Relaxed point defects in ZnV2O6 (Pbcn)

Each is one defect in a periodic cell, named by the atoms that it adds and removes. Nearby atoms may have rearranged, and its site needn't be the most stable one. Unless it was free, the lattice is the bulk crystal's, which may come from another functional.

O in place of one V atom (O97V31Zn16, charge -4, atomic moments summing to 0.9 μB), loosely relaxed in r2SCAN:
144
Lattice="0 5.5892 -9.5559 0 5.5892 9.5559 13.5147 0 0" pbc="T T T"
O 12.347 4.87 -7.654
O 3.404 4.902 -7.61
O 8.09 5.005 -7.437
O 5.458 6.152 -6.912
O 0.88 6.073 -6.84
O 10.096 6.327 -6.722
O 1.727 6.809 -6.171
Zn 0.011 4.465 -5.977
V 8.957 4.568 -5.967
Zn 6.699 7.356 -5.961
V 4.616 4.645 -5.876
V 11.3 7.382 -5.941
O 3.364 3.532 -5.216
O 7.924 3.47 -5.245
O 12.353 6.303 -5.231
O 3.68 6.174 -5.105
O 12.191 3.345 -5.039
O 8.102 6.146 -5.046
O 5.602 4.948 -4.47
O 10.106 4.829 -4.326
O 1.143 4.924 -4.33
O 10.177 7.64 -4.328
O 5.693 7.701 -4.283
O 1.118 8.004 -4.302
V 4.504 6.623 -3.668
V 2.232 3.837 -3.636
V 11.322 3.806 -3.554
Zn 0.029 6.567 -3.591
V 8.956 6.59 -3.559
Zn 6.801 3.742 -3.525
O 3.339 2.052 -2.856
O 12.402 4.883 -2.851
O 7.913 2.079 -2.831
O 3.45 4.835 -2.844
O 3.331 7.654 -2.819
O 7.909 7.669 -2.838
O 12.2 2.223 -2.66
O 12.179 7.818 -2.652
O 8.121 5.009 -2.649
O 1.324 3.365 -2.183
O 5.43 6.094 -2.12
O 1.413 8.997 -2.017
O 5.683 3.441 -1.89
O 10.211 3.53 -1.935
O 1.126 6.3 -1.923
O 10.1 6.327 -1.939
O 5.654 9.054 -1.904
O 10.167 9.123 -1.938
V 4.494 10.143 -1.3
Zn 6.744 1.74 -1.161
V 2.232 1.817 -1.231
V 11.3 1.78 -1.194
Zn 0.084 4.55 -1.182
V 4.6 4.574 -1.238
V 8.981 4.581 -1.157
Zn 6.661 7.322 -1.222
V 2.189 7.411 -1.214
V 11.327 7.363 -1.171
Zn 0.057 10.139 -1.192
V 8.931 10.152 -1.167
O 3.345 3.576 -0.559
O 12.373 0.697 -0.478
O 3.431 0.786 -0.482
O 12.389 6.279 -0.468
O 7.927 3.502 -0.445
O 3.432 6.368 -0.423
O 3.371 9.127 -0.38
O 7.875 9.079 -0.447
O 8.104 0.558 -0.262
O 12.2 3.369 -0.259
O 8.078 6.163 -0.279
O 12.189 8.941 -0.281
O 1.318 2.285 0.23
O 5.408 10.694 0.204
O 5.449 5.048 0.268
O 1.321 7.821 0.267
O 10.19 2.049 0.443
O 1.16 4.909 0.432
O 10.092 4.853 0.447
O 10.186 7.632 0.446
O 10.077 10.428 0.445
O 5.727 2.135 0.484
O 5.639 7.7 0.484
O 1.136 10.472 0.457
Zn 13.509 1.113 1.1
V 8.976 1.009 1.22
V 4.564 1.07 1.161
Zn 6.692 3.825 1.208
V 11.333 3.817 1.215
Zn 0.085 6.562 1.181
V 4.545 6.604 1.154
V 8.941 6.602 1.201
V 2.253 9.439 1.189
V 11.302 9.377 1.195
Zn 6.626 9.497 1.161
V 2.17 3.775 1.283
O 3.413 2.182 1.686
O 7.918 2.08 1.946
O 12.37 4.917 1.928
O 7.891 7.679 1.92
O 3.441 4.87 1.97
O 3.341 7.656 1.951
O 12.171 2.261 2.129
O 8.073 5.021 2.114
O 12.203 7.792 2.121
O 1.219 3.523 2.613
O 5.437 6.155 2.634
O 1.34 8.912 2.639
O 10.174 3.555 2.838
O 10.081 6.334 2.839
O 5.648 9.124 2.846
O 10.194 9.112 2.841
O 5.633 3.483 2.89
O 1.13 6.29 2.876
V 4.518 4.576 3.566
V 8.948 4.585 3.594
V 2.228 7.375 3.552
Zn 6.676 7.399 3.559
V 11.315 7.367 3.582
Zn 13.5 4.607 3.657
O 7.898 3.506 4.32
O 12.371 6.292 4.331
O 3.44 6.354 4.324
O 3.355 3.647 4.413
O 12.151 3.38 4.52
O 8.071 6.177 4.498
O 5.472 5.077 5.019
O 1.329 7.86 5.013
O 10.069 4.857 5.24
O 10.183 7.631 5.231
O 1.108 4.98 5.288
O 5.643 7.681 5.257
V 2.061 3.657 5.823
Zn 6.681 3.814 5.968
V 11.296 3.81 6.013
Zn 0.072 6.647 5.975
V 4.574 6.572 5.982
V 8.955 6.585 5.963
O 12.37 4.879 6.722
O 3.506 4.89 6.783
O 8.074 5.013 6.903
O 5.491 6.16 7.422
O 10.097 6.334 7.613
O 1.122 6.318 7.656

Zn in place of one O atom (O95V32Zn17, charge +2, atomic moments summing to 1.9 μB), loosely relaxed in r2SCAN:
144
Lattice="0 5.5892 -9.5559 0 5.5892 9.5559 13.5147 0 0" pbc="T T T"
Zn 2.18 6.213 -8.379
O 12.42 4.943 -7.658
O 3.371 4.848 -7.526
O 8.09 5.054 -7.425
O 5.533 6.212 -6.893
O 10.109 6.341 -6.706
Zn 13.388 4.423 -5.952
V 4.472 4.566 -6
V 8.959 4.578 -5.954
V 11.32 7.334 -5.898
Zn 6.83 7.406 -5.928
V 2.535 7.783 -5.779
O 7.868 3.502 -5.258
O 12.476 6.239 -5.319
O 3.454 6.361 -5.278
O 3.327 3.49 -5.192
O 12.141 3.292 -5.011
O 8.099 6.159 -5.026
O 5.384 5.052 -4.507
O 1.312 7.797 -4.491
O 1.149 4.887 -4.418
O 10.087 4.844 -4.337
O 10.218 7.617 -4.328
O 5.638 7.715 -4.284
V 2.199 3.829 -3.629
Zn 6.741 3.866 -3.598
V 4.606 6.593 -3.591
Zn 13.49 6.587 -3.597
V 11.283 3.819 -3.543
V 8.958 6.611 -3.544
O 7.869 2.141 -2.889
O 12.39 4.898 -2.883
O 7.894 7.707 -2.855
O 3.32 2.067 -2.833
O 3.39 4.84 -2.827
O 3.317 7.615 -2.833
O 12.167 2.24 -2.657
O 8.081 5.047 -2.659
O 12.196 7.812 -2.633
O 1.303 3.351 -2.14
O 5.451 6.155 -2.12
O 1.34 8.922 -2.049
O 5.607 3.527 -1.924
O 10.184 3.549 -1.946
O 1.107 6.215 -1.939
O 10.081 6.338 -1.938
O 5.628 9.097 -1.893
O 10.181 9.142 -1.945
V 2.19 1.808 -1.347
V 2.148 7.337 -1.281
Zn 6.821 1.783 -1.22
V 11.256 1.779 -1.218
Zn 13.476 4.525 -1.179
V 4.536 4.587 -1.195
V 8.957 4.603 -1.183
Zn 6.771 7.379 -1.187
V 11.327 7.356 -1.166
V 4.48 10.144 -1.24
Zn 13.512 10.107 -1.161
V 8.96 10.169 -1.177
O 12.315 0.613 -0.596
O 3.427 0.785 -0.459
O 7.901 3.5 -0.491
O 12.38 6.249 -0.471
O 3.456 6.311 -0.46
O 7.884 9.091 -0.469
O 3.305 3.528 -0.42
O 3.368 9.13 -0.398
O 8.07 6.156 -0.258
O 8.093 0.572 -0.247
O 12.187 3.317 -0.235
O 12.18 8.914 -0.24
O 1.256 2.169 0.253
O 5.417 5.032 0.284
O 1.302 7.729 0.263
O 5.446 10.683 0.286
O 10.087 4.853 0.436
O 10.102 10.427 0.447
O 10.204 2.042 0.451
O 5.732 2.187 0.461
O 1.119 4.849 0.496
O 10.179 7.639 0.455
O 5.613 7.724 0.459
O 1.087 10.394 0.537
Zn 13.151 1.169 1.029
V 4.518 6.628 1.077
V 4.809 0.991 1.155
V 8.964 1.028 1.224
V 2.237 3.796 1.158
V 11.284 3.836 1.221
Zn 6.818 3.87 1.179
V 8.944 6.636 1.219
Zn 13.458 6.576 1.234
V 2.154 9.093 1.245
Zn 6.762 9.443 1.196
V 11.316 9.414 1.226
O 3.349 1.991 1.93
O 7.925 2.134 1.928
O 12.384 4.903 1.926
O 7.866 7.73 1.906
O 3.402 4.796 1.974
O 3.316 7.604 1.965
O 8.082 5.056 2.131
O 12.167 2.294 2.182
O 12.184 7.837 2.153
O 5.445 6.177 2.63
O 1.328 3.18 2.657
O 1.26 8.877 2.729
O 10.17 3.559 2.828
O 10.062 6.34 2.829
O 10.184 9.153 2.828
O 5.684 3.53 2.866
O 1.128 6.213 2.892
O 5.597 9.126 2.851
V 4.731 4.738 3.512
Zn 13.513 4.463 3.57
V 8.964 4.582 3.603
V 2.177 7.291 3.634
V 11.299 7.335 3.619
Zn 6.767 7.409 3.575
O 7.897 3.498 4.327
O 12.364 6.232 4.293
O 3.402 3.594 4.366
O 3.438 6.298 4.353
O 12.186 3.325 4.535
O 8.048 6.157 4.508
O 5.481 5.057 5.071
O 1.3 7.77 5.079
O 10.086 4.844 5.222
O 10.158 7.624 5.213
O 5.621 7.699 5.242
O 1.119 4.833 5.255
V 2.187 3.766 5.974
Zn 6.775 3.829 6.011
V 11.3 3.815 5.999
V 4.597 6.601 5.983
V 8.918 6.618 5.967
Zn 13.445 6.587 5.967
O 12.398 4.879 6.689
O 3.443 4.853 6.777
O 8.073 5.049 6.912
O 5.448 6.2 7.449
O 1.128 6.262 7.612
O 10.04 6.354 7.597

Zn in place of one O atom (O95V32Zn17, charge +4), loosely relaxed in r2SCAN:
144
Lattice="0 5.5892 -9.5559 0 5.5892 9.5559 13.5147 0 0" pbc="T T T"
O 12.397 4.963 -7.728
O 3.419 4.856 -7.605
O 8.094 5.043 -7.42
O 5.452 6.139 -6.895
O 10.105 6.339 -6.729
Zn 13.166 4.369 -6.024
V 4.76 4.558 -6.012
V 8.979 4.565 -5.953
Zn 2.18 5.061 -5.99
Zn 6.803 7.347 -5.969
V 11.334 7.328 -5.956
O 12.485 6.221 -5.351
O 7.912 3.469 -5.252
O 3.389 3.599 -5.273
O 3.385 6.423 -5.275
O 12.116 3.242 -4.963
O 8.092 6.139 -5.039
O 1.317 7.806 -4.592
O 5.483 5.031 -4.503
O 1.113 4.866 -4.366
O 10.221 7.6 -4.354
O 10.09 4.838 -4.334
O 5.585 7.67 -4.309
Zn 6.831 3.818 -3.569
V 4.536 6.603 -3.574
V 8.966 6.607 -3.575
Zn 13.463 6.589 -3.619
V 2.171 3.762 -3.484
V 11.264 3.817 -3.499
O 7.852 2.098 -2.877
O 12.379 4.909 -2.872
O 7.88 7.694 -2.888
O 3.294 2.127 -2.831
O 3.407 4.857 -2.845
O 3.29 7.68 -2.823
O 12.203 7.817 -2.658
O 12.153 2.236 -2.644
O 8.088 5.043 -2.644
O 1.262 3.41 -2.083
O 5.403 6.174 -2.106
O 1.275 8.974 -2.083
O 10.091 6.334 -1.953
O 10.192 9.121 -1.963
O 5.616 3.507 -1.919
O 10.168 3.525 -1.944
O 1.119 6.301 -1.933
O 5.618 9.111 -1.936
V 2.195 1.771 -1.17
Zn 6.79 1.752 -1.188
V 11.245 1.76 -1.201
V 4.573 4.588 -1.211
V 8.935 4.574 -1.159
Zn 6.819 7.347 -1.206
V 2.175 7.38 -1.244
V 11.315 7.356 -1.198
V 8.965 10.142 -1.205
V 4.607 10.219 -1.217
Zn 13.41 10.155 -1.213
Zn 13.396 4.582 -1.143
O 12.326 0.628 -0.567
O 7.861 3.47 -0.491
O 12.392 6.279 -0.471
O 7.889 9.048 -0.509
O 3.417 0.755 -0.422
O 3.302 3.541 -0.431
O 3.402 6.359 -0.436
O 3.307 9.188 -0.441
O 8.06 0.534 -0.256
O 8.081 6.126 -0.266
O 12.187 8.92 -0.257
O 12.176 3.307 -0.243
O 1.309 2.228 0.298
O 5.406 5.03 0.272
O 1.323 7.871 0.282
O 5.438 10.623 0.277
O 10.168 2.027 0.434
O 10.082 4.834 0.428
O 10.192 7.631 0.44
O 5.607 7.727 0.42
O 10.076 10.412 0.423
O 5.592 2.109 0.488
O 1.126 4.929 0.471
O 1.115 10.587 0.493
Zn 13.335 1.139 1.023
V 2.177 9.421 1.021
V 2.23 3.857 1.101
V 4.512 6.674 1.088
V 4.55 1.01 1.182
V 8.937 1.015 1.207
Zn 6.796 3.836 1.184
V 11.296 3.822 1.22
V 8.978 6.608 1.203
Zn 13.455 6.668 1.213
Zn 6.85 9.432 1.151
V 11.295 9.411 1.189
O 7.864 2.111 1.896
O 12.388 4.909 1.896
O 3.349 7.656 1.939
O 7.902 7.703 1.883
O 3.28 2.003 1.99
O 3.395 4.834 1.965
O 12.199 2.252 2.128
O 8.081 5.027 2.122
O 12.184 7.865 2.173
O 5.472 6.192 2.622
O 1.315 3.306 2.653
O 1.301 9.057 2.663
O 10.183 3.523 2.812
O 10.076 6.313 2.816
O 5.743 9.031 2.829
O 10.199 9.15 2.822
O 5.638 3.538 2.864
O 1.136 6.332 2.857
V 4.741 4.795 3.486
V 8.954 4.536 3.585
Zn 13.468 4.543 3.575
V 11.285 7.312 3.624
V 2.201 7.397 3.569
Zn 6.858 7.366 3.579
V 2.492 2.36 3.712
O 7.874 3.446 4.285
O 12.385 6.227 4.286
O 3.44 6.37 4.337
O 3.383 3.627 4.405
O 12.198 3.31 4.503
O 8.05 6.101 4.509
O 5.455 5.053 5.05
O 1.339 7.842 5.05
O 10.076 4.808 5.196
O 10.14 7.585 5.204
O 5.615 7.708 5.244
O 1.135 4.892 5.251
Zn 6.796 3.814 5.958
V 11.303 3.8 5.962
V 8.919 6.587 5.978
Zn 13.458 6.641 5.965
V 4.53 6.667 5.955
V 2.186 3.885 6.065
O 12.378 4.899 6.64
O 3.402 4.923 6.747
O 8.068 5.018 6.896
O 5.398 6.187 7.444
O 1.121 6.32 7.638
O 10.038 6.32 7.593

Zn in place of one O atom (O95V32Zn17, charge +3, atomic moments summing to 1 μB), loosely relaxed in r2SCAN:
144
Lattice="0 5.5892 -9.5559 0 5.5892 9.5559 13.5147 0 0" pbc="T T T"
Zn 2.158 6.194 -8.392
O 12.431 4.96 -7.672
O 3.378 4.843 -7.545
O 8.094 5.061 -7.419
O 5.528 6.212 -6.892
O 10.108 6.349 -6.707
Zn 13.379 4.429 -5.961
V 4.47 4.56 -6.007
V 8.966 4.581 -5.948
V 11.315 7.336 -5.891
Zn 6.838 7.399 -5.928
V 2.553 7.794 -5.782
O 7.872 3.506 -5.257
O 12.474 6.239 -5.32
O 3.449 6.36 -5.29
O 3.326 3.491 -5.196
O 12.145 3.293 -5.007
O 8.1 6.158 -5.022
O 1.331 7.751 -4.568
O 5.378 5.054 -4.505
O 1.148 4.886 -4.418
O 10.088 4.848 -4.336
O 10.217 7.623 -4.326
O 5.637 7.705 -4.283
V 2.194 3.834 -3.626
Zn 6.751 3.871 -3.597
V 4.615 6.579 -3.589
Zn 13.468 6.592 -3.599
V 11.284 3.822 -3.542
V 8.959 6.613 -3.541
O 7.867 2.143 -2.893
O 12.39 4.903 -2.884
O 7.89 7.711 -2.857
O 3.325 2.072 -2.832
O 3.392 4.843 -2.822
O 3.301 7.632 -2.84
O 12.165 2.248 -2.654
O 8.08 5.051 -2.654
O 12.196 7.82 -2.632
O 1.303 3.353 -2.134
O 5.445 6.159 -2.112
O 1.296 8.915 -2.086
O 1.11 6.217 -1.95
O 5.608 3.524 -1.924
O 10.184 3.55 -1.944
O 10.082 6.34 -1.939
O 5.62 9.106 -1.903
O 10.183 9.146 -1.944
V 2.186 1.815 -1.341
V 2.172 7.309 -1.288
Zn 6.824 1.778 -1.225
V 11.245 1.785 -1.218
Zn 13.454 4.524 -1.18
V 4.537 4.577 -1.191
V 8.955 4.598 -1.178
Zn 6.795 7.363 -1.187
V 11.326 7.355 -1.165
Zn 13.468 10.12 -1.162
V 4.521 10.154 -1.196
V 8.957 10.167 -1.176
O 12.31 0.617 -0.601
O 3.429 0.777 -0.45
O 7.896 3.493 -0.494
O 12.383 6.248 -0.473
O 3.459 6.295 -0.46
O 7.879 9.083 -0.477
O 3.306 3.517 -0.41
O 3.366 9.124 -0.427
O 8.074 6.147 -0.253
O 8.086 0.568 -0.245
O 12.186 3.314 -0.224
O 12.178 8.91 -0.235
O 1.255 2.164 0.262
O 5.418 5.022 0.289
O 1.319 7.724 0.26
O 5.462 10.662 0.294
O 10.085 4.855 0.438
O 10.101 10.426 0.447
O 10.198 2.043 0.451
O 5.712 2.171 0.464
O 1.117 4.851 0.491
O 10.179 7.636 0.454
O 5.615 7.715 0.451
O 1.092 10.363 0.507
Zn 13.122 1.204 1.018
V 4.524 6.624 1.074
V 4.793 0.983 1.164
V 8.958 1.032 1.225
V 2.23 3.803 1.151
V 11.284 3.845 1.231
Zn 6.825 3.863 1.181
V 8.953 6.633 1.22
Zn 13.449 6.583 1.23
V 2.145 9.081 1.228
Zn 6.8 9.429 1.209
V 11.318 9.424 1.23
O 7.912 2.138 1.924
O 12.387 4.912 1.928
O 7.872 7.729 1.905
O 3.319 1.968 1.957
O 3.397 4.795 1.991
O 3.328 7.597 1.959
O 8.078 5.056 2.134
O 12.166 2.312 2.195
O 12.188 7.846 2.156
O 5.462 6.174 2.637
O 1.345 3.195 2.661
O 1.269 8.884 2.723
O 10.167 3.565 2.828
O 10.067 6.341 2.829
O 5.6 9.124 2.849
O 10.191 9.159 2.828
O 5.659 3.535 2.868
O 1.131 6.221 2.892
V 4.731 4.766 3.498
Zn 13.511 4.465 3.577
V 8.959 4.582 3.603
V 2.174 7.297 3.635
V 11.303 7.334 3.62
Zn 6.795 7.418 3.578
O 7.888 3.492 4.319
O 12.375 6.233 4.293
O 3.408 3.545 4.411
O 3.442 6.293 4.355
O 12.189 3.325 4.539
O 8.046 6.151 4.51
O 5.463 5.038 5.061
O 1.304 7.769 5.081
O 10.083 4.845 5.222
O 10.16 7.623 5.209
O 5.627 7.701 5.236
O 1.154 4.815 5.256
Zn 6.792 3.831 6
V 11.297 3.821 5.999
V 4.59 6.623 5.975
V 8.92 6.621 5.968
Zn 13.436 6.599 5.97
V 2.216 3.811 6.064
O 12.402 4.89 6.679
O 3.421 4.878 6.773
O 8.071 5.051 6.914
O 5.439 6.19 7.441
O 1.13 6.269 7.612
O 10.036 6.357 7.595

Zn in place of one O atom (O95V32Zn17, charge +1, atomic moments summing to 1 μB), loosely relaxed in r2SCAN:
144
Lattice="0 5.5892 -9.5559 0 5.5892 9.5559 13.5147 0 0" pbc="T T T"
O 12.393 4.918 -7.653
Zn 1.931 6.194 -7.732
O 3.418 4.872 -7.594
O 8.093 5.04 -7.43
O 5.501 6.158 -6.915
O 10.1 6.342 -6.715
Zn 13.447 4.484 -5.973
V 4.507 4.559 -6.016
V 8.959 4.568 -5.957
Zn 6.791 7.358 -5.963
V 11.302 7.351 -5.908
V 2.413 7.672 -5.741
O 7.873 3.494 -5.255
O 3.411 6.313 -5.286
O 12.443 6.251 -5.31
O 3.328 3.52 -5.214
O 12.165 3.323 -5.031
O 8.092 6.152 -5.035
O 5.402 5.048 -4.526
O 1.227 7.777 -4.52
O 1.132 4.882 -4.368
O 10.086 4.84 -4.338
O 10.202 7.621 -4.328
O 5.621 7.695 -4.318
V 2.191 3.82 -3.597
V 11.294 3.811 -3.566
Zn 6.744 3.854 -3.596
V 4.6 6.579 -3.595
V 8.95 6.609 -3.554
Zn 13.45 6.571 -3.579
O 7.878 2.119 -2.88
O 12.38 4.893 -2.871
O 3.308 7.642 -2.88
O 7.884 7.704 -2.864
O 3.328 2.058 -2.828
O 3.413 4.85 -2.837
O 12.176 2.241 -2.658
O 8.084 5.04 -2.658
O 12.183 7.824 -2.642
O 1.317 3.349 -2.122
O 5.458 6.171 -2.14
O 1.315 8.934 -2.102
O 5.625 3.518 -1.937
O 10.187 3.541 -1.944
O 1.107 6.231 -1.945
O 10.081 6.339 -1.941
O 5.637 9.087 -1.927
O 10.183 9.142 -1.944
V 2.188 7.326 -1.297
V 2.222 1.766 -1.227
Zn 6.785 1.769 -1.222
V 11.267 1.786 -1.214
Zn 13.494 4.526 -1.189
V 4.538 4.568 -1.193
V 8.961 4.587 -1.183
Zn 6.774 7.365 -1.185
V 11.317 7.361 -1.171
V 4.57 10.156 -1.19
V 8.951 10.164 -1.182
Zn 0.014 10.149 -1.143
O 12.332 0.648 -0.553
O 3.33 3.523 -0.451
O 7.9 3.493 -0.487
O 3.47 6.298 -0.473
O 12.381 6.264 -0.478
O 3.373 9.107 -0.457
O 7.887 9.076 -0.475
O 3.45 0.75 -0.443
O 8.091 0.564 -0.261
O 8.083 6.153 -0.26
O 12.194 8.93 -0.253
O 12.194 3.331 -0.237
O 1.322 7.768 0.244
O 1.328 2.162 0.309
O 5.447 5.024 0.262
O 5.474 10.626 0.26
O 10.194 2.043 0.445
O 5.706 2.131 0.448
O 10.087 4.852 0.439
O 10.094 10.422 0.442
O 1.115 4.861 0.475
O 10.186 7.638 0.452
O 5.629 7.69 0.461
O 1.164 10.462 0.525
Zn 13.194 1.129 1.098
V 4.525 6.598 1.105
V 4.68 1.019 1.172
V 8.962 1.021 1.212
V 2.202 3.799 1.182
Zn 6.789 3.839 1.181
V 11.3 3.839 1.222
V 8.951 6.618 1.217
Zn 13.495 6.59 1.202
V 2.189 9.139 1.158
Zn 6.775 9.418 1.204
V 11.309 9.397 1.209
O 3.4 2.051 1.912
O 7.91 2.116 1.918
O 3.443 4.836 1.932
O 12.383 4.918 1.923
O 3.335 7.623 1.942
O 7.878 7.708 1.913
O 8.081 5.043 2.126
O 12.194 7.825 2.138
O 12.163 2.299 2.175
O 5.438 6.149 2.64
O 1.347 3.324 2.665
O 1.304 8.93 2.686
O 10.17 3.56 2.83
O 10.079 6.336 2.832
O 5.609 9.086 2.845
O 10.183 9.135 2.83
O 5.658 3.498 2.856
O 1.13 6.262 2.871
V 4.655 4.672 3.502
Zn 13.509 4.525 3.588
V 8.955 4.575 3.603
V 2.184 7.344 3.604
V 11.313 7.345 3.606
Zn 6.752 7.379 3.571
O 7.885 3.485 4.311
O 3.333 3.567 4.347
O 3.43 6.332 4.344
O 12.384 6.26 4.308
O 12.179 3.35 4.53
O 8.055 6.154 4.505
O 5.434 5.034 5.039
O 1.311 7.801 5.063
O 10.08 4.847 5.224
O 10.171 7.632 5.214
O 5.627 7.704 5.239
O 1.138 4.871 5.265
V 2.223 3.845 6.03
Zn 6.762 3.836 5.974
V 11.311 3.827 6.003
V 4.567 6.627 5.963
V 8.933 6.612 5.966
Zn 13.496 6.611 5.987
O 3.426 4.879 6.746
O 12.4 4.896 6.697
O 8.074 5.039 6.904
O 5.44 6.164 7.423
O 1.135 6.274 7.644
O 10.058 6.35 7.595

Zn in place of one V atom (O96V31Zn17, charge -3), loosely relaxed in r2SCAN:
144
Lattice="0 5.5892 -9.5559 0 5.5892 9.5559 13.5147 0 0" pbc="T T T"
O 3.43 4.854 -7.612
O 12.285 4.872 -7.649
O 8.074 5.012 -7.433
O 5.457 6.129 -6.92
O 0.946 6.137 -6.775
O 10.07 6.334 -6.726
Zn 2.235 7.288 -6.054
Zn 0.067 4.622 -6.022
V 8.947 4.569 -5.964
Zn 6.713 7.343 -5.967
V 4.582 4.604 -5.914
V 11.269 7.401 -5.948
O 3.347 3.514 -5.221
O 7.901 3.478 -5.241
O 12.329 6.346 -5.219
O 12.225 3.397 -5.068
O 3.579 6.199 -5.126
O 8.084 6.148 -5.041
O 5.537 4.965 -4.491
O 1.304 7.926 -4.391
O 10.099 4.84 -4.333
O 1.153 4.924 -4.282
O 5.662 7.689 -4.289
O 10.155 7.661 -4.321
V 4.504 6.607 -3.657
V 2.225 3.821 -3.62
V 11.346 3.822 -3.593
Zn 0.048 6.647 -3.621
V 8.948 6.601 -3.56
Zn 6.787 3.79 -3.539
O 12.402 4.907 -2.866
O 3.332 2.028 -2.843
O 7.912 2.095 -2.842
O 3.454 4.809 -2.833
O 3.364 7.628 -2.791
O 7.887 7.679 -2.844
O 12.205 2.243 -2.653
O 12.184 7.83 -2.659
O 8.108 5.02 -2.644
O 1.327 3.353 -2.156
O 5.428 6.077 -2.133
O 1.348 8.984 -2.06
O 5.668 3.422 -1.898
O 10.209 3.544 -1.936
O 1.13 6.303 -1.923
O 10.094 6.334 -1.946
O 5.639 9.038 -1.917
O 10.164 9.127 -1.943
V 4.505 10.122 -1.284
Zn 6.741 1.726 -1.186
V 2.216 1.786 -1.223
V 11.321 1.79 -1.176
Zn 0.045 4.557 -1.21
V 4.602 4.551 -1.231
V 8.983 4.565 -1.165
Zn 6.679 7.302 -1.224
V 2.213 7.369 -1.193
V 11.321 7.367 -1.186
V 8.929 10.148 -1.169
Zn 0.006 10.163 -1.175
O 3.423 0.754 -0.473
O 7.915 3.489 -0.456
O 3.345 3.557 -0.495
O 12.386 6.285 -0.477
O 7.866 9.067 -0.465
O 12.399 0.739 -0.427
O 3.425 6.329 -0.43
O 3.345 9.102 -0.419
O 8.083 0.556 -0.267
O 12.191 3.388 -0.259
O 8.07 6.156 -0.274
O 12.174 8.946 -0.283
O 1.322 2.274 0.23
O 5.41 10.635 0.207
O 5.458 5.028 0.256
O 1.326 7.808 0.269
O 10.175 2.053 0.439
O 1.136 4.923 0.438
O 10.176 7.625 0.437
O 1.141 10.44 0.438
O 10.051 10.429 0.435
O 5.68 2.107 0.471
O 10.08 4.852 0.455
O 5.628 7.681 0.471
V 4.566 1.023 1.159
V 8.964 1.016 1.211
Zn 0.045 1.082 1.242
V 2.178 3.811 1.193
Zn 6.723 3.813 1.2
V 11.333 3.824 1.22
Zn 0.033 6.613 1.19
V 4.554 6.59 1.18
V 8.937 6.602 1.196
V 2.226 9.417 1.197
Zn 6.674 9.449 1.173
V 11.277 9.377 1.19
O 3.375 2.078 1.803
O 7.896 2.092 1.932
O 3.45 4.851 1.935
O 12.38 4.926 1.924
O 3.34 7.63 1.946
O 7.882 7.685 1.915
O 12.139 2.276 2.125
O 8.068 5.03 2.126
O 12.186 7.807 2.11
O 1.281 3.434 2.598
O 5.45 6.152 2.641
O 1.331 8.889 2.641
O 10.083 6.345 2.841
O 10.17 9.108 2.842
O 5.637 3.471 2.874
O 10.17 3.568 2.851
O 1.126 6.268 2.869
O 5.635 9.094 2.856
Zn 0.006 4.566 3.606
V 4.537 4.565 3.563
V 8.94 4.594 3.605
V 2.204 7.363 3.562
Zn 6.715 7.38 3.579
V 11.313 7.382 3.58
O 7.887 3.505 4.319
O 3.434 6.335 4.321
O 12.374 6.308 4.318
O 3.355 3.615 4.367
O 12.164 3.396 4.526
O 8.085 6.181 4.512
O 5.464 5.054 5.021
O 1.327 7.832 5.029
O 10.072 4.867 5.242
O 10.199 7.653 5.233
O 1.086 4.949 5.277
O 5.634 7.677 5.262
V 2.079 3.728 5.912
Zn 6.713 3.824 5.972
V 11.301 3.826 6.005
Zn 0.028 6.639 5.977
V 4.559 6.57 5.962
V 8.974 6.607 5.982
O 3.458 4.829 6.743
O 12.362 4.904 6.729
O 8.075 5.032 6.905
O 5.458 6.13 7.417
O 1.114 6.294 7.65
O 10.109 6.344 7.617
